Relaxed structures from a DFT study of BHOC(CF3)(CHC(CF3)(O)) adsorbed on Rh(211)

They can include metastable forms and reference structures, such as a clean host or a free molecule. Learned potentials proposed many of the starting structures, and made any amorphous part.

A slab (BC5F6H2O2Rh120), relaxed in rev-vdW-DF2 with the first 60 atoms held:
136
Lattice="13.4753 0 0 -2.6951 13.2031 0 0 0 25" pbc="T T F"
Rh 6.738 0 6
Rh -0.27 1.32 6
Rh 6.199 2.641 6
Rh -0.808 3.961 6
Rh 5.66 5.281 6
Rh -1.347 6.601 6
Rh 5.121 7.922 6
Rh -1.887 9.242 6
Rh 4.582 10.562 6
Rh -2.426 11.883 6
Rh 2.156 0.44 6.778
Rh 8.624 1.76 6.778
Rh 1.617 3.081 6.778
Rh 8.085 4.401 6.778
Rh 1.078 5.721 6.778
Rh 7.546 7.042 6.778
Rh 0.539 8.362 6.778
Rh 7.007 9.682 6.778
Rh 0 11.002 6.778
Rh 6.468 12.323 6.778
Rh 11.05 0.88 7.556
Rh 4.043 2.2 7.556
Rh 10.511 3.521 7.556
Rh 3.504 4.841 7.556
Rh 9.972 6.161 7.556
Rh 2.965 7.482 7.556
Rh 9.433 8.802 7.556
Rh 2.426 10.122 7.556
Rh 8.894 11.443 7.556
Rh 1.887 12.763 7.556
Rh 0 0 8.334
Rh 6.468 1.32 8.334
Rh -0.539 2.641 8.334
Rh 5.929 3.961 8.334
Rh -1.078 5.281 8.334
Rh 5.39 6.601 8.334
Rh -1.617 7.922 8.334
Rh 4.851 9.242 8.334
Rh -2.156 10.562 8.334
Rh 4.312 11.883 8.334
Rh 8.894 0.44 9.112
Rh 1.887 1.76 9.112
Rh 8.355 3.081 9.112
Rh 1.347 4.401 9.112
Rh 7.816 5.721 9.112
Rh 0.808 7.042 9.112
Rh 7.277 8.362 9.112
Rh 0.27 9.682 9.112
Rh 6.738 11.002 9.112
Rh -0.269 12.323 9.112
Rh 4.312 0.88 9.89
Rh 10.78 2.2 9.89
Rh 3.773 3.521 9.89
Rh 10.241 4.841 9.89
Rh 3.234 6.161 9.89
Rh 9.702 7.482 9.89
Rh 2.695 8.802 9.89
Rh 9.163 10.122 9.89
Rh 2.156 11.443 9.89
Rh 8.624 12.763 9.89
Rh 13.188 1.316 10.649
Rh 5.103 7.912 10.64
Rh 4.566 10.562 10.646
Rh 6.171 2.636 10.656
Rh 12.651 3.958 10.653
Rh 5.629 5.274 10.665
Rh 12.112 6.6 10.656
Rh 11.573 9.241 10.652
Rh 11.037 11.875 10.657
Rh 4.016 13.197 10.662
Rh 2.129 0.425 11.399
Rh 8.586 1.751 11.393
Rh 1.591 3.081 11.396
Rh 8.049 4.391 11.393
Rh 1.064 5.718 11.389
Rh 7.515 7.032 11.392
Rh 0.509 8.376 11.426
Rh 6.988 9.678 11.384
Rh -0.024 10.991 11.419
Rh 6.442 12.317 11.388
Rh 11.047 0.88 12.177
Rh 4.037 2.203 12.196
Rh 10.508 3.521 12.176
Rh 3.493 4.878 12.226
Rh 9.963 6.157 12.175
Rh 2.959 7.521 12.204
Rh 9.431 8.801 12.176
Rh 2.408 10.117 12.172
Rh 8.901 11.441 12.18
Rh 1.888 12.749 12.204
Rh 13.465 0.004 13.032
Rh 6.466 1.313 13.038
Rh 12.927 2.635 13.034
Rh 5.925 3.964 13.04
Rh 12.392 5.271 13.036
Rh 5.386 6.603 13.033
Rh 11.846 7.924 13.023
Rh 4.922 9.231 12.963
Rh -2.153 10.556 13.033
Rh 4.314 11.873 13.03
Rh 8.88 0.433 13.692
Rh 1.86 1.754 13.693
Rh 8.339 3.075 13.69
Rh 1.318 4.373 13.687
Rh 7.804 5.718 13.693
Rh 0.733 7.034 13.683
Rh 7.285 8.357 13.693
Rh 6.738 11.003 13.689
Rh -0.308 12.337 13.689
Rh 0.223 9.626 13.884
Rh 4.246 0.89 14.421
Rh 10.717 2.187 14.413
Rh 3.7 3.5 14.427
Rh 10.178 4.824 14.412
Rh 9.65 7.462 14.419
Rh 9.109 10.114 14.418
Rh 8.57 12.756 14.416
Rh 3.118 6.142 14.512
Rh 2.894 8.939 14.457
Rh 2.037 11.444 14.494
B 1.756 7.507 15.501
C 0.33 9.405 16.003
H 2.491 6.506 16.096
O 3.333 9.672 16.323
C 1.102 10.649 16.298
O 0.94 8.166 16.405
F -1.751 10.517 16.44
F 11.712 8.322 16.464
C 2.528 10.694 16.509
C -1.014 9.416 16.741
H 0.518 11.466 16.729
F 4.338 12.176 16.97
C 3.124 11.785 17.406
F 2.329 12.887 17.47
F -0.826 9.428 18.085
F 3.269 11.321 18.669

A slab (BC5F6H2O2Rh120), relaxed in rev-vdW-DF2 with the first 60 atoms held:
136
Lattice="13.4753 0 0 -2.6951 13.2031 0 0 0 25" pbc="T T F"
Rh 6.738 0 6
Rh -0.27 1.32 6
Rh 6.199 2.641 6
Rh -0.808 3.961 6
Rh 5.66 5.281 6
Rh -1.347 6.601 6
Rh 5.121 7.922 6
Rh -1.887 9.242 6
Rh 4.582 10.562 6
Rh -2.426 11.883 6
Rh 2.156 0.44 6.778
Rh 8.624 1.76 6.778
Rh 1.617 3.081 6.778
Rh 8.085 4.401 6.778
Rh 1.078 5.721 6.778
Rh 7.546 7.042 6.778
Rh 0.539 8.362 6.778
Rh 7.007 9.682 6.778
Rh 0 11.002 6.778
Rh 6.468 12.323 6.778
Rh 11.05 0.88 7.556
Rh 4.043 2.2 7.556
Rh 10.511 3.521 7.556
Rh 3.504 4.841 7.556
Rh 9.972 6.161 7.556
Rh 2.965 7.482 7.556
Rh 9.433 8.802 7.556
Rh 2.426 10.122 7.556
Rh 8.894 11.443 7.556
Rh 1.887 12.763 7.556
Rh 0 0 8.334
Rh 6.468 1.32 8.334
Rh -0.539 2.641 8.334
Rh 5.929 3.961 8.334
Rh -1.078 5.281 8.334
Rh 5.39 6.601 8.334
Rh -1.617 7.922 8.334
Rh 4.851 9.242 8.334
Rh -2.156 10.562 8.334
Rh 4.312 11.883 8.334
Rh 8.894 0.44 9.112
Rh 1.887 1.76 9.112
Rh 8.355 3.081 9.112
Rh 1.347 4.401 9.112
Rh 7.816 5.721 9.112
Rh 0.808 7.042 9.112
Rh 7.277 8.362 9.112
Rh 0.27 9.682 9.112
Rh 6.738 11.002 9.112
Rh -0.269 12.323 9.112
Rh 4.312 0.88 9.89
Rh 10.78 2.2 9.89
Rh 3.773 3.521 9.89
Rh 10.241 4.841 9.89
Rh 3.234 6.161 9.89
Rh 9.702 7.482 9.89
Rh 2.695 8.802 9.89
Rh 9.163 10.122 9.89
Rh 2.156 11.443 9.89
Rh 8.624 12.763 9.89
Rh 6.718 0.016 10.618
Rh 4.563 10.556 10.64
Rh 13.188 1.316 10.658
Rh 6.182 2.635 10.655
Rh 12.642 3.958 10.657
Rh 5.644 5.274 10.655
Rh 12.107 6.597 10.653
Rh 5.097 7.918 10.668
Rh 11.568 9.237 10.652
Rh 11.026 11.88 10.662
Rh 2.131 0.433 11.388
Rh 8.598 1.732 11.428
Rh 1.578 3.073 11.4
Rh 8.064 4.374 11.4
Rh 1.046 5.718 11.399
Rh 7.518 7.027 11.389
Rh 0.505 8.355 11.399
Rh 6.974 9.678 11.398
Rh -0.035 10.997 11.4
Rh 6.443 12.321 11.396
Rh 11.035 0.871 12.191
Rh 4.035 2.2 12.178
Rh 10.516 3.488 12.206
Rh 3.501 4.841 12.178
Rh 9.976 6.145 12.179
Rh 2.964 7.485 12.188
Rh 9.435 8.806 12.18
Rh 2.411 10.115 12.177
Rh 8.894 11.453 12.193
Rh 1.88 12.761 12.177
Rh 13.469 0.013 13.031
Rh 6.462 1.319 13.014
Rh 12.927 2.64 13.038
Rh 5.934 3.955 13.035
Rh -1.075 5.279 13.033
Rh 5.398 6.593 13.04
Rh -1.608 7.925 13.034
Rh -2.152 10.576 13.034
Rh 4.304 11.89 12.96
Rh 4.871 9.244 13.104
Rh 1.88 1.754 13.696
Rh 8.355 3.061 13.702
Rh 1.339 4.404 13.696
Rh 7.806 5.704 13.691
Rh 0.811 7.054 13.705
Rh 7.29 8.319 13.692
Rh 0.259 9.693 13.707
Rh 6.776 10.949 13.672
Rh -0.296 12.33 13.696
Rh 8.802 0.372 13.851
Rh 4.255 0.872 14.416
Rh 3.718 3.508 14.413
Rh 10.19 4.844 14.415
Rh 3.185 6.141 14.418
Rh 9.661 7.452 14.411
Rh 9.15 10.065 14.415
Rh 2.187 11.438 14.425
Rh 10.748 2.188 14.482
Rh 2.628 8.803 14.462
Rh 8.519 12.72 14.497
B 4.331 10.978 14.809
H 4.301 9.462 14.883
O 5.18 11.427 15.819
C 5.819 12.754 15.789
C 7.239 12.531 16.232
O 10.773 1.643 16.403
F 6.348 0.307 16.527
C 10.929 0.33 16.511
F 7.996 1.724 16.707
H 7.398 11.559 16.71
C 7.685 0.415 16.762
F 13.232 0.58 17.07
C 9.398 13.162 17.439
F 9.642 11.824 17.457
F 7.882 0.007 18.044
F 11.814 0.333 18.71

A slab (BC5F6H2O2Rh120), relaxed in rev-vdW-DF2 with the first 60 atoms held:
136
Lattice="13.4753 0 0 -2.6951 13.2031 0 0 0 25" pbc="T T F"
Rh 6.738 0 6
Rh -0.27 1.32 6
Rh 6.199 2.641 6
Rh -0.808 3.961 6
Rh 5.66 5.281 6
Rh -1.347 6.601 6
Rh 5.121 7.922 6
Rh -1.887 9.242 6
Rh 4.582 10.562 6
Rh -2.426 11.883 6
Rh 2.156 0.44 6.778
Rh 8.624 1.76 6.778
Rh 1.617 3.081 6.778
Rh 8.085 4.401 6.778
Rh 1.078 5.721 6.778
Rh 7.546 7.042 6.778
Rh 0.539 8.362 6.778
Rh 7.007 9.682 6.778
Rh 0 11.002 6.778
Rh 6.468 12.323 6.778
Rh 11.05 0.88 7.556
Rh 4.043 2.2 7.556
Rh 10.511 3.521 7.556
Rh 3.504 4.841 7.556
Rh 9.972 6.161 7.556
Rh 2.965 7.482 7.556
Rh 9.433 8.802 7.556
Rh 2.426 10.122 7.556
Rh 8.894 11.443 7.556
Rh 1.887 12.763 7.556
Rh 0 0 8.334
Rh 6.468 1.32 8.334
Rh -0.539 2.641 8.334
Rh 5.929 3.961 8.334
Rh -1.078 5.281 8.334
Rh 5.39 6.601 8.334
Rh -1.617 7.922 8.334
Rh 4.851 9.242 8.334
Rh -2.156 10.562 8.334
Rh 4.312 11.883 8.334
Rh 8.894 0.44 9.112
Rh 1.887 1.76 9.112
Rh 8.355 3.081 9.112
Rh 1.347 4.401 9.112
Rh 7.816 5.721 9.112
Rh 0.808 7.042 9.112
Rh 7.277 8.362 9.112
Rh 0.27 9.682 9.112
Rh 6.738 11.002 9.112
Rh -0.269 12.323 9.112
Rh 4.312 0.88 9.89
Rh 10.78 2.2 9.89
Rh 3.773 3.521 9.89
Rh 10.241 4.841 9.89
Rh 3.234 6.161 9.89
Rh 9.702 7.482 9.89
Rh 2.695 8.802 9.89
Rh 9.163 10.122 9.89
Rh 2.156 11.443 9.89
Rh 8.624 12.763 9.89
Rh 13.187 1.312 10.646
Rh 12.647 3.978 10.618
Rh 6.181 2.64 10.659
Rh 5.643 5.279 10.659
Rh 12.11 6.598 10.654
Rh 5.1 7.917 10.655
Rh 11.57 9.237 10.654
Rh 4.561 10.558 10.653
Rh 11.031 11.878 10.65
Rh 4.02 13.197 10.659
Rh 2.122 0.437 11.397
Rh 8.592 1.754 11.402
Rh 1.589 3.084 11.396
Rh 8.061 4.391 11.395
Rh 1.05 5.691 11.432
Rh 7.514 7.034 11.395
Rh 0.509 8.344 11.396
Rh 6.976 9.68 11.399
Rh -0.028 10.998 11.392
Rh 6.437 12.317 11.4
Rh 11.035 0.871 12.178
Rh 4.044 2.204 12.18
Rh 10.509 3.516 12.177
Rh 3.491 4.831 12.194
Rh 9.966 6.16 12.179
Rh 2.963 7.465 12.18
Rh 9.43 8.806 12.178
Rh 2.423 10.128 12.177
Rh 8.9 11.454 12.186
Rh 1.882 12.783 12.208
Rh 6.464 1.325 13.037
Rh 12.92 2.657 12.971
Rh 5.927 3.965 13.025
Rh 12.389 5.285 13.01
Rh 5.388 6.596 13.042
Rh 11.855 7.927 13.038
Rh 4.851 9.241 13.033
Rh -2.159 10.574 13.033
Rh 4.317 11.885 13.038
Rh 0.005 0.026 13.144
Rh 8.879 0.44 13.711
Rh 1.909 1.732 13.661
Rh 8.356 3.071 13.702
Rh 7.804 5.71 13.695
Rh 0.788 7.028 13.7
Rh 7.264 8.363 13.691
Rh 0.255 9.665 13.689
Rh 6.734 11.012 13.703
Rh -0.271 12.282 13.687
Rh 1.28 4.347 13.887
Rh 10.18 4.844 14.414
Rh 3.177 6.185 14.416
Rh 9.642 7.47 14.412
Rh 2.638 8.789 14.408
Rh 9.109 10.101 14.415
Rh 2.111 11.401 14.414
Rh 4.279 0.86 14.474
Rh 10.791 2.195 14.45
Rh 3.715 3.517 14.487
Rh 8.585 12.735 14.466
B 13.079 1.612 14.739
H 11.877 1.059 15.409
O 0.559 2.031 15.712
C 1.035 3.397 15.802
O 3.416 1.239 16.271
C 2.446 3.526 16.257
C 3.492 2.549 16.449
F 12.277 4.075 16.443
C 0.114 4.152 16.776
H 2.615 4.461 16.799
F 0.44 5.465 16.86
F 5.8 2.362 17.04
C 4.64 2.954 17.393
F 4.852 4.296 17.418
F 0.219 3.634 18.028
F 4.354 2.569 18.66

A slab (BC5F6H2O2Rh120), relaxed in rev-vdW-DF2 with the first 60 atoms held:
136
Lattice="13.4753 0 0 -2.6951 13.2031 0 0 0 25" pbc="T T F"
Rh 6.738 0 6
Rh -0.27 1.32 6
Rh 6.199 2.641 6
Rh -0.808 3.961 6
Rh 5.66 5.281 6
Rh -1.347 6.601 6
Rh 5.121 7.922 6
Rh -1.887 9.242 6
Rh 4.582 10.562 6
Rh -2.426 11.883 6
Rh 2.156 0.44 6.778
Rh 8.624 1.76 6.778
Rh 1.617 3.081 6.778
Rh 8.085 4.401 6.778
Rh 1.078 5.721 6.778
Rh 7.546 7.042 6.778
Rh 0.539 8.362 6.778
Rh 7.007 9.682 6.778
Rh 0 11.002 6.778
Rh 6.468 12.323 6.778
Rh 11.05 0.88 7.556
Rh 4.043 2.2 7.556
Rh 10.511 3.521 7.556
Rh 3.504 4.841 7.556
Rh 9.972 6.161 7.556
Rh 2.965 7.482 7.556
Rh 9.433 8.802 7.556
Rh 2.426 10.122 7.556
Rh 8.894 11.443 7.556
Rh 1.887 12.763 7.556
Rh 0 0 8.334
Rh 6.468 1.32 8.334
Rh -0.539 2.641 8.334
Rh 5.929 3.961 8.334
Rh -1.078 5.281 8.334
Rh 5.39 6.601 8.334
Rh -1.617 7.922 8.334
Rh 4.851 9.242 8.334
Rh -2.156 10.562 8.334
Rh 4.312 11.883 8.334
Rh 8.894 0.44 9.112
Rh 1.887 1.76 9.112
Rh 8.355 3.081 9.112
Rh 1.347 4.401 9.112
Rh 7.816 5.721 9.112
Rh 0.808 7.042 9.112
Rh 7.277 8.362 9.112
Rh 0.27 9.682 9.112
Rh 6.738 11.002 9.112
Rh -0.269 12.323 9.112
Rh 4.312 0.88 9.89
Rh 10.78 2.2 9.89
Rh 3.773 3.521 9.89
Rh 10.241 4.841 9.89
Rh 3.234 6.161 9.89
Rh 9.702 7.482 9.89
Rh 2.695 8.802 9.89
Rh 9.163 10.122 9.89
Rh 2.156 11.443 9.89
Rh 8.624 12.763 9.89
Rh 6.189 2.639 10.644
Rh 12.643 3.964 10.636
Rh 5.639 5.28 10.648
Rh 12.105 6.591 10.65
Rh 11.565 9.236 10.649
Rh 4.024 13.201 10.649
Rh 13.186 1.307 10.663
Rh 5.103 7.922 10.652
Rh 4.565 10.561 10.65
Rh 11.028 11.889 10.66
Rh 2.113 0.438 11.411
Rh 8.595 1.752 11.409
Rh 1.58 3.057 11.423
Rh 8.051 4.396 11.394
Rh 1.042 5.7 11.396
Rh 7.513 7.042 11.397
Rh 0.506 8.347 11.39
Rh 6.982 9.684 11.396
Rh -0.033 10.997 11.389
Rh 6.441 12.324 11.402
Rh 11.054 0.873 12.189
Rh 4.024 2.193 12.184
Rh 10.498 3.526 12.184
Rh 3.499 4.831 12.177
Rh 9.967 6.163 12.174
Rh 2.961 7.478 12.171
Rh 9.43 8.811 12.198
Rh 2.43 10.117 12.171
Rh 8.902 11.454 12.177
Rh 1.877 12.76 12.174
Rh 6.456 1.331 13.02
Rh -0.526 2.642 13.03
Rh 5.899 3.971 13.021
Rh -1.079 5.282 13.03
Rh 5.381 6.606 13.025
Rh -1.613 7.91 13.035
Rh 4.861 9.242 13.035
Rh -2.14 10.537 12.979
Rh 4.314 11.882 13.022
Rh -2.662 13.173 13.259
Rh 8.858 0.435 13.709
Rh 8.27 3.096 13.692
Rh 1.354 4.408 13.705
Rh 7.78 5.72 13.688
Rh 0.797 7.034 13.692
Rh 7.279 8.374 13.698
Rh 0.277 9.655 13.686
Rh 6.708 11.011 13.701
Rh -0.221 12.28 13.701
Rh 1.898 1.733 13.855
Rh 4.331 0.856 14.418
Rh 10.689 2.214 14.45
Rh 3.739 3.531 14.427
Rh 10.142 4.856 14.442
Rh 3.187 6.163 14.413
Rh 9.642 7.442 14.412
Rh 2.653 8.777 14.41
Rh 9.121 10.121 14.44
Rh 2.146 11.402 14.41
Rh 8.578 12.747 14.484
B 12.607 2.232 14.983
C -2.145 12.988 15.377
H -1.306 12.252 15.518
H 10.594 3.543 15.561
C 1.038 1.168 15.718
O 10.232 10.924 15.859
C 10.083 12.273 15.916
O -0.031 2.065 16.018
F 3.067 0.453 16.798
C 1.991 1.295 16.914
F 2.479 2.554 17.038
C 9.465 12.574 17.311
F 8.308 11.871 17.445
F 11.863 0.662 17.546
F 1.39 0.989 18.079
F 10.3 12.158 18.292
